Relaxed surfaces of Mn2In2O7 (Fd-3m)

Miller indices refer to the conventional cell with roughly a = 9.7 Å. A slab's termination, or an adsorbate's site, needn't be the most stable one. Unless it was free, the lattice is the bulk crystal's, which may come from another functional.

A (211) slab (16 In, 16 Mn and 56 O atoms, net moment 48 μB), relaxed in r2SCAN with the first 32 atoms held:
88
Lattice="6.8723 0 0 0 16.8336 0 0 0 22.2754" pbc="T T F"
O 1.718 5.162 9.79
O 1.718 9.37 9.79
In 1.718 2.806 10.146
Mn 5.154 2.806 10.146
O 5.154 9.118 10.146
Mn 1.718 11.222 10.146
In 5.154 11.222 10.146
O 5.154 13.327 10.146
O 1.718 0.45 10.502
O 1.718 13.075 10.502
O 3.745 1.852 10.96
O 6.564 1.852 10.96
O 3.745 6.061 10.96
O 6.564 6.061 10.96
Mn 0 0 11.138
Mn 3.436 0 11.138
In 0 8.417 11.138
In 3.436 8.417 11.138
O 0.308 10.773 11.316
O 3.128 10.773 11.316
O 0.308 14.981 11.316
O 3.128 14.981 11.316
O 5.154 3.759 11.774
O 5.154 16.384 11.774
O 1.718 3.507 12.13
In 1.718 5.611 12.13
Mn 5.154 5.611 12.13
O 1.718 7.715 12.13
Mn 1.718 14.028 12.13
In 5.154 14.028 12.13
O 5.154 7.464 12.486
O 5.154 11.672 12.486
O 1.184 9.713 6.95
O 3.279 8.466 7.032
O 0.382 4.979 7.352
O 5.379 10.077 7.436
Mn 0.006 10.773 7.373
In 6.71 3.036 7.533
O 2.904 5.383 7.484
O 5.134 14.826 7.92
O 1.524 1.938 8.085
O 1.719 14.726 8.079
In 5.042 8.066 8.152
Mn 1.965 8.415 8.151
O 5.303 1.696 8.309
Mn 5.18 16.632 8.277
In 1.741 16.778 8.412
O 5.141 6.012 8.569
O 0.314 7.502 8.622
O 0.242 11.789 8.8
Mn 0.018 5.617 9.044
O 3.227 11.72 8.983
Mn 3.392 5.518 9.092
In 3.397 13.87 9.058
O 3.069 7.421 9.2
In 0.026 14.091 9.195
O 6.699 16.359 9.287
O 3.637 16.461 9.278
O 3.749 3.717 9.386
O 6.554 3.81 9.507
O 3.118 13.024 12.769
O 0.312 13.117 12.889
O 0.2 0.373 12.998
O 3.263 0.475 12.988
In 3.462 2.742 13.081
O 6.505 9.412 13.075
In 6.833 2.963 13.217
Mn 3.454 11.216 13.231
Mn 6.828 11.316 13.183
O 6.663 5.114 13.293
O 3.678 5.044 13.476
O 3.75 9.332 13.654
O 1.704 10.822 13.707
In 5.177 0.055 13.863
Mn 1.744 0.201 13.999
O 1.867 15.137 13.967
Mn 5.402 8.419 14.124
In 1.605 8.768 14.123
O 5.155 2.107 14.197
O 4.96 14.896 14.19
O 1.698 2.007 14.355
In 3.274 13.798 14.742
O 1.943 6.757 14.839
O 6.34 11.451 14.791
Mn 3.442 6.06 14.902
O 3.818 11.855 14.923
O 6.715 8.368 15.243
O 4.62 7.121 15.326

A (211) slab with H2O added as an adsorbate (2 H, 16 In, 16 Mn and 57 O atoms, net moment 48 μB), relaxed in r2SCAN with the first 50 atoms held:
91
Lattice="6.8723 0 0 0 16.8336 0 0 0 22.2754" pbc="T T F"
O 1.184 9.713 5.7
O 3.279 8.466 5.782
O 0.382 4.979 6.102
Mn 0.006 10.773 6.123
O 2.904 5.383 6.234
O 5.379 10.077 6.186
In 6.71 3.036 6.283
O 5.134 14.826 6.67
O 1.524 1.938 6.835
O 1.719 14.726 6.829
In 5.042 8.066 6.902
Mn 1.965 8.415 6.901
Mn 5.18 16.632 7.027
O 5.303 1.696 7.059
In 1.741 16.778 7.162
O 5.141 6.012 7.319
O 0.314 7.502 7.372
O 0.242 11.789 7.55
O 3.227 11.72 7.733
Mn 3.392 5.518 7.842
Mn 0.018 5.617 7.794
In 3.397 13.87 7.808
In 0.026 14.091 7.945
O 3.069 7.421 7.95
O 6.699 16.359 8.037
O 3.637 16.461 8.028
O 3.749 3.717 8.136
O 6.554 3.81 8.257
O 1.718 5.162 8.54
O 1.718 9.37 8.54
In 1.718 2.806 8.896
Mn 5.154 2.806 8.896
O 5.154 9.118 8.896
Mn 1.718 11.222 8.896
In 5.154 11.222 8.896
O 5.154 13.327 8.896
O 1.718 0.45 9.252
O 1.718 13.075 9.252
O 3.745 1.852 9.71
O 6.564 1.852 9.71
O 3.745 6.061 9.71
O 6.564 6.061 9.71
Mn 0 0 9.888
Mn 3.436 0 9.888
In 0 8.417 9.888
In 3.436 8.417 9.888
O 0.308 10.773 10.066
O 3.128 10.773 10.066
O 0.308 14.981 10.066
O 3.128 14.981 10.066
O 5.157 16.322 10.352
O 5.112 3.738 10.51
In 1.618 5.631 10.729
O 1.797 3.536 10.837
Mn 5.207 5.57 10.9
O 1.716 7.747 10.932
Mn 1.69 14.039 10.86
In 5.187 13.955 10.974
O 5.128 11.661 11.211
O 5.061 7.391 11.404
O 3.079 13.02 11.549
O 0.155 0.356 11.736
O 3.295 0.462 11.724
O 0.282 13.103 11.661
In 3.493 2.765 11.848
O 6.47 9.388 11.813
In 6.871 2.925 11.936
Mn 6.811 11.282 11.904
O 6.699 5.07 12.001
Mn 3.451 11.205 11.989
O 3.835 4.981 12.285
O 3.737 9.336 12.416
O 1.69 10.826 12.486
In 5.157 0.008 12.568
O 1.821 15.164 12.588
Mn 1.737 0.2 12.661
O 5.186 2.069 12.917
Mn 5.389 8.428 12.94
In 1.61 8.762 12.899
O 1.706 2.011 13.038
O 4.893 14.86 12.984
In 3.151 13.739 13.54
Mn 3.489 6.115 13.58
O 1.956 6.732 13.552
O 6.37 11.405 13.564
O 3.907 11.819 13.631
H 0.676 13.984 13.888
O 6.735 8.397 14.023
O 4.604 7.178 14.175
H 0.695 12.524 14.306
O 1.152 13.39 14.499

A (211) slab with H2O added as an adsorbate (2 H, 16 In, 16 Mn and 57 O atoms, net moment 48 μB), relaxed in r2SCAN with the first 50 atoms held:
91
Lattice="6.8723 0 0 0 16.8336 0 0 0 22.2754" pbc="T T F"
O 1.184 9.713 5.7
O 3.279 8.466 5.782
O 0.382 4.979 6.102
Mn 0.006 10.773 6.123
O 2.904 5.383 6.234
O 5.379 10.077 6.186
In 6.71 3.036 6.283
O 5.134 14.826 6.67
O 1.524 1.938 6.835
O 1.719 14.726 6.829
In 5.042 8.066 6.902
Mn 1.965 8.415 6.901
Mn 5.18 16.632 7.027
O 5.303 1.696 7.059
In 1.741 16.778 7.162
O 5.141 6.012 7.319
O 0.314 7.502 7.372
O 0.242 11.789 7.55
O 3.227 11.72 7.733
Mn 3.392 5.518 7.842
Mn 0.018 5.617 7.794
In 3.397 13.87 7.808
In 0.026 14.091 7.945
O 3.069 7.421 7.95
O 6.699 16.359 8.037
O 3.637 16.461 8.028
O 3.749 3.717 8.136
O 6.554 3.81 8.257
O 1.718 5.162 8.54
O 1.718 9.37 8.54
In 1.718 2.806 8.896
Mn 5.154 2.806 8.896
O 5.154 9.118 8.896
Mn 1.718 11.222 8.896
In 5.154 11.222 8.896
O 5.154 13.327 8.896
O 1.718 0.45 9.252
O 1.718 13.075 9.252
O 3.745 1.852 9.71
O 6.564 1.852 9.71
O 3.745 6.061 9.71
O 6.564 6.061 9.71
Mn 0 0 9.888
Mn 3.436 0 9.888
In 0 8.417 9.888
In 3.436 8.417 9.888
O 0.308 10.773 10.066
O 3.128 10.773 10.066
O 0.308 14.981 10.066
O 3.128 14.981 10.066
O 5.16 16.333 10.348
O 5.112 3.731 10.505
In 1.611 5.648 10.739
O 1.811 3.542 10.843
Mn 5.214 5.556 10.9
O 1.714 7.759 10.938
Mn 1.688 14.016 10.856
In 5.241 13.953 10.956
O 5.116 11.678 11.22
O 5.06 7.368 11.407
O 3.084 13.012 11.52
O 0.306 13.084 11.648
O 0.199 0.329 11.733
O 3.291 0.445 11.733
In 3.503 2.756 11.844
O 6.463 9.38 11.808
In 0.014 2.917 11.927
Mn 3.404 11.193 11.928
Mn 6.801 11.262 11.918
O 6.702 5.054 11.994
O 3.899 4.951 12.319
O 3.747 9.35 12.283
O 1.665 10.79 12.4
In 5.184 0.008 12.543
Mn 1.761 0.182 12.725
O 1.844 15.127 12.727
O 5.203 2.058 12.906
Mn 5.367 8.427 12.902
O 4.944 14.858 12.933
In 1.625 8.761 13.008
O 1.717 1.996 13.053
O 1.897 6.622 13.448
O 6.296 11.382 13.526
In 3.234 13.766 13.481
Mn 3.459 6.111 13.555
O 3.703 11.8 13.708
O 6.683 8.317 13.996
O 4.452 7.288 14.18
H 3.018 10.465 14.567
O 2.595 9.617 14.889
H 3.329 9.053 15.17

A (211) slab with H2O added as an adsorbate (2 H, 16 In, 16 Mn and 57 O atoms, net moment 48 μB), relaxed in r2SCAN with the first 50 atoms held:
91
Lattice="6.8723 0 0 0 16.8336 0 0 0 22.2754" pbc="T T F"
O 1.184 9.713 5.7
O 3.279 8.466 5.782
O 0.382 4.979 6.102
Mn 0.006 10.773 6.123
O 2.904 5.383 6.234
O 5.379 10.077 6.186
In 6.71 3.036 6.283
O 5.134 14.826 6.67
O 1.524 1.938 6.835
O 1.719 14.726 6.829
In 5.042 8.066 6.902
Mn 1.965 8.415 6.901
Mn 5.18 16.632 7.027
O 5.303 1.696 7.059
In 1.741 16.778 7.162
O 5.141 6.012 7.319
O 0.314 7.502 7.372
O 0.242 11.789 7.55
O 3.227 11.72 7.733
Mn 3.392 5.518 7.842
Mn 0.018 5.617 7.794
In 3.397 13.87 7.808
In 0.026 14.091 7.945
O 3.069 7.421 7.95
O 6.699 16.359 8.037
O 3.637 16.461 8.028
O 3.749 3.717 8.136
O 6.554 3.81 8.257
O 1.718 5.162 8.54
O 1.718 9.37 8.54
In 1.718 2.806 8.896
Mn 5.154 2.806 8.896
O 5.154 9.118 8.896
Mn 1.718 11.222 8.896
In 5.154 11.222 8.896
O 5.154 13.327 8.896
O 1.718 0.45 9.252
O 1.718 13.075 9.252
O 3.745 1.852 9.71
O 6.564 1.852 9.71
O 3.745 6.061 9.71
O 6.564 6.061 9.71
Mn 0 0 9.888
Mn 3.436 0 9.888
In 0 8.417 9.888
In 3.436 8.417 9.888
O 0.308 10.773 10.066
O 3.128 10.773 10.066
O 0.308 14.981 10.066
O 3.128 14.981 10.066
O 5.16 16.348 10.355
O 5.108 3.736 10.51
O 1.761 3.529 10.825
In 1.638 5.638 10.803
Mn 5.184 5.586 10.882
O 1.717 7.75 10.926
Mn 1.688 14.009 10.853
In 5.248 13.938 10.969
O 5.12 11.671 11.235
O 5.084 7.415 11.344
O 3.077 13.011 11.521
O 0.179 0.379 11.745
O 3.286 0.474 11.736
O 0.317 13.082 11.655
In 3.472 2.776 11.804
O 6.454 9.389 11.813
In 6.86 2.91 11.88
Mn 6.808 11.25 11.938
O 6.652 5.056 12.044
Mn 3.413 11.204 11.991
O 3.688 5.035 12.163
O 3.739 9.339 12.43
In 5.169 0.043 12.548
O 1.673 10.754 12.461
Mn 1.752 0.211 12.727
O 1.839 15.161 12.731
Mn 5.381 8.398 12.908
In 1.655 8.679 12.926
O 4.948 14.893 12.927
O 5.164 2.131 12.962
O 1.708 2.027 13.055
O 2.016 6.626 13.505
O 6.298 11.393 13.54
In 3.232 13.806 13.477
Mn 3.516 5.897 13.717
O 3.77 11.866 13.681
O 6.746 8.293 13.976
O 4.576 7.137 14.083
H 4.992 3.653 14.182
H 5.719 5.008 14.382
O 4.901 4.532 14.608

A (211) slab with NH3 added as an adsorbate (3 H, 16 In, 16 Mn, 1 N and 56 O atoms, net moment 48 μB), relaxed in r2SCAN with the first 50 atoms held:
92
Lattice="6.8723 0 0 0 16.8336 0 0 0 22.2754" pbc="T T F"
O 1.184 9.713 5.7
O 3.279 8.466 5.782
O 0.382 4.979 6.102
Mn 0.006 10.773 6.123
O 2.904 5.383 6.234
O 5.379 10.077 6.186
In 6.71 3.036 6.283
O 5.134 14.826 6.67
O 1.524 1.938 6.835
O 1.719 14.726 6.829
In 5.042 8.066 6.902
Mn 1.965 8.415 6.901
Mn 5.18 16.632 7.027
O 5.303 1.696 7.059
In 1.741 16.778 7.162
O 5.141 6.012 7.319
O 0.314 7.502 7.372
O 0.242 11.789 7.55
O 3.227 11.72 7.733
Mn 3.392 5.518 7.842
Mn 0.018 5.617 7.794
In 3.397 13.87 7.808
In 0.026 14.091 7.945
O 3.069 7.421 7.95
O 6.699 16.359 8.037
O 3.637 16.461 8.028
O 3.749 3.717 8.136
O 6.554 3.81 8.257
O 1.718 5.162 8.54
O 1.718 9.37 8.54
In 1.718 2.806 8.896
Mn 5.154 2.806 8.896
O 5.154 9.118 8.896
Mn 1.718 11.222 8.896
In 5.154 11.222 8.896
O 5.154 13.327 8.896
O 1.718 0.45 9.252
O 1.718 13.075 9.252
O 3.745 1.852 9.71
O 6.564 1.852 9.71
O 3.745 6.061 9.71
O 6.564 6.061 9.71
Mn 0 0 9.888
Mn 3.436 0 9.888
In 0 8.417 9.888
In 3.436 8.417 9.888
O 0.308 10.773 10.066
O 3.128 10.773 10.066
O 0.308 14.981 10.066
O 3.128 14.981 10.066
O 5.16 16.343 10.352
O 5.113 3.731 10.499
O 1.775 3.532 10.84
In 1.621 5.644 10.863
Mn 5.186 5.567 10.875
O 1.71 7.762 10.89
Mn 1.687 14.007 10.851
In 5.248 13.932 10.965
O 5.116 11.669 11.232
O 5.083 7.397 11.374
O 3.072 13.008 11.519
O 0.194 0.367 11.738
O 3.283 0.46 11.734
O 0.317 13.076 11.657
In 3.487 2.762 11.819
O 6.45 9.384 11.812
In 6.866 2.879 11.879
Mn 6.804 11.248 11.937
Mn 3.401 11.198 11.978
O 6.64 5.028 12.051
O 3.793 4.992 12.19
O 3.72 9.341 12.361
In 5.175 0.019 12.537
O 1.663 10.741 12.465
Mn 1.759 0.197 12.736
O 1.841 15.15 12.745
O 5.179 2.082 12.938
Mn 5.359 8.414 12.899
In 1.641 8.645 12.891
O 4.953 14.873 12.926
O 1.716 2.012 13.071
O 1.976 6.498 13.263
O 6.288 11.377 13.543
In 3.234 13.789 13.476
Mn 3.533 5.945 13.675
O 3.764 11.846 13.677
H 5.841 5.05 13.866
O 6.742 8.196 13.938
O 4.367 7.343 14.101
H 5.04 3.828 14.609
N 5.108 4.841 14.566
H 5.42 5.21 15.457

A (211) slab (16 In, 16 Mn and 56 O atoms, net moment 48 μB), relaxed in r2SCAN with the first 50 atoms held:
88
Lattice="6.8723 0 0 0 16.8336 0 0 0 22.2754" pbc="T T F"
O 1.184 9.713 5.7
O 3.279 8.466 5.782
O 0.382 4.979 6.102
Mn 0.006 10.773 6.123
O 2.904 5.383 6.234
O 5.379 10.077 6.186
In 6.71 3.036 6.283
O 5.134 14.826 6.67
O 1.524 1.938 6.835
O 1.719 14.726 6.829
In 5.042 8.066 6.902
Mn 1.965 8.415 6.901
Mn 5.18 16.632 7.027
O 5.303 1.696 7.059
In 1.741 16.778 7.162
O 5.141 6.012 7.319
O 0.314 7.502 7.372
O 0.242 11.789 7.55
O 3.227 11.72 7.733
Mn 3.392 5.518 7.842
Mn 0.018 5.617 7.794
In 3.397 13.87 7.808
In 0.026 14.091 7.945
O 3.069 7.421 7.95
O 6.699 16.359 8.037
O 3.637 16.461 8.028
O 3.749 3.717 8.136
O 6.554 3.81 8.257
O 1.718 5.162 8.54
O 1.718 9.37 8.54
In 1.718 2.806 8.896
Mn 5.154 2.806 8.896
O 5.154 9.118 8.896
Mn 1.718 11.222 8.896
In 5.154 11.222 8.896
O 5.154 13.327 8.896
O 1.718 0.45 9.252
O 1.718 13.075 9.252
O 3.745 1.852 9.71
O 6.564 1.852 9.71
O 3.745 6.061 9.71
O 6.564 6.061 9.71
Mn 0 0 9.888
Mn 3.436 0 9.888
In 0 8.417 9.888
In 3.436 8.417 9.888
O 0.308 10.773 10.066
O 3.128 10.773 10.066
O 0.308 14.981 10.066
O 3.128 14.981 10.066
O 5.16 16.337 10.346
O 5.117 3.737 10.506
In 1.614 5.635 10.73
O 1.806 3.535 10.841
Mn 5.208 5.563 10.903
O 1.716 7.751 10.925
Mn 1.687 14.014 10.854
In 5.24 13.954 10.957
O 5.116 11.67 11.222
O 5.021 7.377 11.433
O 3.081 13.016 11.518
O 0.202 0.344 11.729
O 3.292 0.452 11.733
O 0.304 13.085 11.652
In 3.501 2.759 11.847
O 6.449 9.374 11.803
In 0.013 2.926 11.932
Mn 6.797 11.268 11.927
O 6.707 5.069 11.997
Mn 3.417 11.216 11.986
O 3.877 4.953 12.299
O 3.731 9.356 12.444
In 5.188 0.024 12.539
O 1.669 10.8 12.454
Mn 1.761 0.196 12.726
O 1.839 15.144 12.723
O 5.203 2.071 12.908
Mn 5.381 8.433 12.948
In 1.613 8.748 12.901
O 4.957 14.878 12.924
O 1.72 2.009 13.057
O 1.961 6.698 13.507
O 6.285 11.375 13.531
In 3.24 13.805 13.477
Mn 3.51 6.121 13.558
O 3.786 11.866 13.674
O 6.741 8.376 14.016
O 4.583 7.201 14.197

A (211) slab (16 In, 16 Mn and 56 O atoms, net moment 48 μB), relaxed in HSE06+D4 with the first 50 atoms held:
88
Lattice="6.8723 0 0 0 16.8336 0 0 0 22.2754" pbc="T T F"
O 1.184 9.713 5.7
O 3.279 8.466 5.782
O 0.382 4.979 6.102
Mn 0.006 10.773 6.123
O 2.904 5.383 6.234
O 5.379 10.077 6.186
In 6.71 3.036 6.283
O 5.134 14.826 6.67
O 1.524 1.938 6.835
O 1.719 14.726 6.829
In 5.042 8.066 6.902
Mn 1.965 8.415 6.901
Mn 5.18 16.632 7.027
O 5.303 1.696 7.059
In 1.741 16.778 7.162
O 5.141 6.012 7.319
O 0.314 7.502 7.372
O 0.242 11.789 7.55
O 3.227 11.72 7.733
Mn 3.392 5.518 7.842
Mn 0.018 5.617 7.794
In 3.397 13.87 7.808
In 0.026 14.091 7.945
O 3.069 7.421 7.95
O 6.699 16.359 8.037
O 3.637 16.461 8.028
O 3.749 3.717 8.136
O 6.554 3.81 8.257
O 1.718 5.162 8.54
O 1.718 9.37 8.54
In 1.718 2.806 8.896
Mn 5.154 2.806 8.896
O 5.154 9.118 8.896
Mn 1.718 11.222 8.896
In 5.154 11.222 8.896
O 5.154 13.327 8.896
O 1.718 0.45 9.252
O 1.718 13.075 9.252
O 3.745 1.852 9.71
O 6.564 1.852 9.71
O 3.745 6.061 9.71
O 6.564 6.061 9.71
Mn 0 0 9.888
Mn 3.436 0 9.888
In 0 8.417 9.888
In 3.436 8.417 9.888
O 0.308 10.773 10.066
O 3.128 10.773 10.066
O 0.308 14.981 10.066
O 3.128 14.981 10.066
O 5.159 16.345 10.32
O 5.116 3.743 10.477
In 1.602 5.636 10.704
O 1.807 3.549 10.822
Mn 5.203 5.564 10.88
O 1.715 7.748 10.9
In 5.257 13.936 10.948
Mn 1.693 14.032 10.853
O 5.113 11.678 11.247
O 5.013 7.371 11.424
O 3.079 13.016 11.499
O 0.307 13.081 11.618
O 0.188 0.307 11.71
O 3.294 0.444 11.71
In 3.5 2.762 11.808
O 6.453 9.38 11.787
In 0.01 2.939 11.901
Mn 6.811 11.273 11.893
O 6.702 5.061 11.963
Mn 3.413 11.224 11.994
O 3.889 4.947 12.271
O 3.731 9.368 12.429
O 1.662 10.801 12.449
In 5.18 0.023 12.497
Mn 1.752 0.187 12.675
O 1.85 15.136 12.683
O 5.202 2.066 12.844
Mn 5.393 8.437 12.926
In 1.621 8.76 12.861
O 4.947 14.887 12.886
O 1.706 1.994 12.99
In 3.248 13.811 13.439
Mn 3.527 6.156 13.481
O 1.983 6.72 13.456
O 6.332 11.421 13.555
O 3.741 11.882 13.672
O 6.746 8.38 13.974
O 4.6 7.185 14.17

A (211) slab with H2O added as an adsorbate (2 H, 16 In, 16 Mn and 57 O atoms, net moment 48 μB), relaxed in HSE06+D4 with the first 50 atoms held:
91
Lattice="6.8723 0 0 0 16.8336 0 0 0 22.2754" pbc="T T F"
O 1.184 9.713 5.7
O 3.279 8.466 5.782
O 0.382 4.979 6.102
Mn 0.006 10.773 6.123
O 2.904 5.383 6.234
O 5.379 10.077 6.186
In 6.71 3.036 6.283
O 5.134 14.826 6.67
O 1.524 1.938 6.835
O 1.719 14.726 6.829
In 5.042 8.066 6.902
Mn 1.965 8.415 6.901
Mn 5.18 16.632 7.027
O 5.303 1.696 7.059
In 1.741 16.778 7.162
O 5.141 6.012 7.319
O 0.314 7.502 7.372
O 0.242 11.789 7.55
O 3.227 11.72 7.733
Mn 3.392 5.518 7.842
Mn 0.018 5.617 7.794
In 3.397 13.87 7.808
In 0.026 14.091 7.945
O 3.069 7.421 7.95
O 6.699 16.359 8.037
O 3.637 16.461 8.028
O 3.749 3.717 8.136
O 6.554 3.81 8.257
O 1.718 5.162 8.54
O 1.718 9.37 8.54
In 1.718 2.806 8.896
Mn 5.154 2.806 8.896
O 5.154 9.118 8.896
Mn 1.718 11.222 8.896
In 5.154 11.222 8.896
O 5.154 13.327 8.896
O 1.718 0.45 9.252
O 1.718 13.075 9.252
O 3.745 1.852 9.71
O 6.564 1.852 9.71
O 3.745 6.061 9.71
O 6.564 6.061 9.71
Mn 0 0 9.888
Mn 3.436 0 9.888
In 0 8.417 9.888
In 3.436 8.417 9.888
O 0.308 10.773 10.066
O 3.128 10.773 10.066
O 0.308 14.981 10.066
O 3.128 14.981 10.066
O 5.155 16.329 10.325
O 5.113 3.743 10.48
In 1.603 5.633 10.702
O 1.803 3.55 10.818
Mn 5.206 5.566 10.878
O 1.713 7.745 10.903
Mn 1.694 14.054 10.856
In 5.197 13.936 10.965
O 5.128 11.667 11.23
O 5.05 7.377 11.404
O 3.075 13.021 11.53
O 0.284 13.096 11.635
O 0.145 0.318 11.716
O 3.298 0.452 11.701
In 3.494 2.767 11.811
O 6.469 9.391 11.794
In 6.871 2.937 11.905
Mn 6.824 11.279 11.873
O 6.699 5.061 11.965
Mn 3.445 11.213 11.991
O 3.871 4.962 12.266
O 3.737 9.347 12.396
In 5.152 0.005 12.522
O 1.679 10.819 12.469
Mn 1.731 0.196 12.614
O 1.827 15.161 12.553
O 5.187 2.061 12.852
Mn 5.401 8.429 12.918
In 1.624 8.766 12.855
O 4.88 14.869 12.945
O 1.696 2.001 12.972
Mn 3.519 6.15 13.498
O 1.984 6.738 13.485
In 3.157 13.742 13.507
O 6.444 11.417 13.601
O 3.868 11.834 13.622
H 0.701 14.048 13.859
O 6.745 8.393 13.977
O 4.615 7.176 14.156
H 0.7 12.599 14.316
O 1.161 13.462 14.486

A (211) slab with NH3 added as an adsorbate (3 H, 16 In, 16 Mn, 1 N and 56 O atoms, net moment 48 μB), relaxed in HSE06+D4 with the first 50 atoms held:
92
Lattice="6.8723 0 0 0 16.8336 0 0 0 22.2754" pbc="T T F"
O 1.184 9.713 5.7
O 3.279 8.466 5.782
O 0.382 4.979 6.102
Mn 0.006 10.773 6.123
O 2.904 5.383 6.234
O 5.379 10.077 6.186
In 6.71 3.036 6.283
O 5.134 14.826 6.67
O 1.524 1.938 6.835
O 1.719 14.726 6.829
In 5.042 8.066 6.902
Mn 1.965 8.415 6.901
Mn 5.18 16.632 7.027
O 5.303 1.696 7.059
In 1.741 16.778 7.162
O 5.141 6.012 7.319
O 0.314 7.502 7.372
O 0.242 11.789 7.55
O 3.227 11.72 7.733
Mn 3.392 5.518 7.842
Mn 0.018 5.617 7.794
In 3.397 13.87 7.808
In 0.026 14.091 7.945
O 3.069 7.421 7.95
O 6.699 16.359 8.037
O 3.637 16.461 8.028
O 3.749 3.717 8.136
O 6.554 3.81 8.257
O 1.718 5.162 8.54
O 1.718 9.37 8.54
In 1.718 2.806 8.896
Mn 5.154 2.806 8.896
O 5.154 9.118 8.896
Mn 1.718 11.222 8.896
In 5.154 11.222 8.896
O 5.154 13.327 8.896
O 1.718 0.45 9.252
O 1.718 13.075 9.252
O 3.745 1.852 9.71
O 6.564 1.852 9.71
O 3.745 6.061 9.71
O 6.564 6.061 9.71
Mn 0 0 9.888
Mn 3.436 0 9.888
In 0 8.417 9.888
In 3.436 8.417 9.888
O 0.308 10.773 10.066
O 3.128 10.773 10.066
O 0.308 14.981 10.066
O 3.128 14.981 10.066
O 5.159 16.35 10.328
O 5.115 3.736 10.469
O 1.775 3.546 10.823
Mn 5.179 5.566 10.849
In 1.589 5.648 10.866
O 1.708 7.761 10.868
Mn 1.683 14.024 10.855
In 5.229 13.952 10.939
O 5.109 11.697 11.275
O 5.079 7.389 11.358
O 3.053 13.003 11.507
O 0.31 13.088 11.631
O 0.178 0.336 11.718
O 3.287 0.452 11.71
In 3.485 2.763 11.778
In 6.863 2.887 11.843
O 6.427 9.398 11.791
Mn 6.819 11.262 11.928
O 6.631 5.016 12.025
Mn 3.394 11.203 11.993
O 3.823 4.966 12.162
O 3.726 9.342 12.367
In 5.168 0.024 12.502
O 1.66 10.713 12.46
Mn 1.75 0.191 12.685
O 1.848 15.147 12.706
O 5.177 2.079 12.879
Mn 5.378 8.405 12.866
In 1.687 8.615 12.866
O 4.932 14.89 12.89
O 1.704 1.998 13.007
O 2.009 6.465 13.195
In 3.237 13.794 13.441
Mn 3.563 5.931 13.624
O 6.352 11.41 13.593
O 3.708 11.862 13.684
H 5.852 5.025 13.797
O 6.77 8.166 13.867
O 4.389 7.312 14.07
N 5.126 4.826 14.509
H 5.046 3.815 14.555
H 5.449 5.194 15.393
